Relaxed point defects in La7Pd3 (P63mc)

Each is one defect in a periodic cell, named by the atoms that it adds and removes. Nearby atoms may have rearranged, and its site needn't be the most stable one. Unless it was free, the lattice is the bulk crystal's, which may come from another functional.

Si in place of one Pd atom (La42Pd17Si, net moment 0.1 μB), relaxed in r2SCAN:
60
Lattice="-10.3548 0 0 5.1774 -8.9676 0 0 0 19.8995" pbc="T T T"
La 0.013 -8.269 0.1
La -1.965 -4.844 0.108
La 1.99 -4.844 0.1
La -5.166 -2.996 0.077
La -5.162 -6.745 1.376
La -8.378 -1.141 1.396
La -1.917 -1.125 1.376
Pd -2.239 -7.294 1.767
Pd 2.255 -7.28 1.761
Pd 0.02 -3.382 1.767
La -0.003 -5.976 3.425
La -7.084 -4.138 3.355
La -3.203 -4.129 3.391
La -5.136 -0.764 3.355
La -3.273 -7.81 4.712
La 3.175 -7.812 4.732
La -0.051 -2.228 4.712
Pd -5.176 -5.589 5.086
Pd -2.925 -1.69 5.086
Si -7.401 -1.706 5.246
La -0.096 -8.366 6.646
La 2.019 -4.701 6.646
La -1.962 -4.846 6.693
La -5.053 -3.061 6.747
La -5.218 -6.694 8.06
La -8.5 -1.071 8.091
La -1.989 -1.102 8.06
Pd 2.221 -7.261 8.308
Pd -2.257 -7.275 8.397
Pd -0.005 -3.375 8.397
La 0.011 -5.985 9.92
La -3.143 -4.164 10.044
La -7.21 -4.144 10.029
La -5.194 -0.652 10.029
La -3.241 -7.828 11.389
La 3.217 -7.836 11.363
La -0.019 -2.247 11.389
Pd -5.193 -5.587 11.672
Pd -7.439 -1.684 11.68
Pd -2.935 -1.677 11.672
La -5.178 -2.989 13.253
La -0.003 -8.306 13.376
La -2.024 -4.81 13.39
La 2.014 -4.812 13.376
La -5.178 -6.717 14.686
La -8.4 -1.129 14.69
La -1.949 -1.125 14.686
Pd -2.252 -7.282 14.995
Pd 2.25 -7.277 14.998
Pd 0.003 -3.376 14.995
La 0.006 -5.982 16.597
La -7.185 -4.153 16.713
La -3.167 -4.15 16.703
La -5.173 -0.669 16.713
La -3.224 -7.85 17.989
La 3.242 -7.85 17.983
La 0.009 -2.251 17.989
Pd -5.169 -5.593 18.326
Pd -7.417 -1.696 18.335
Pd -2.918 -1.694 18.326
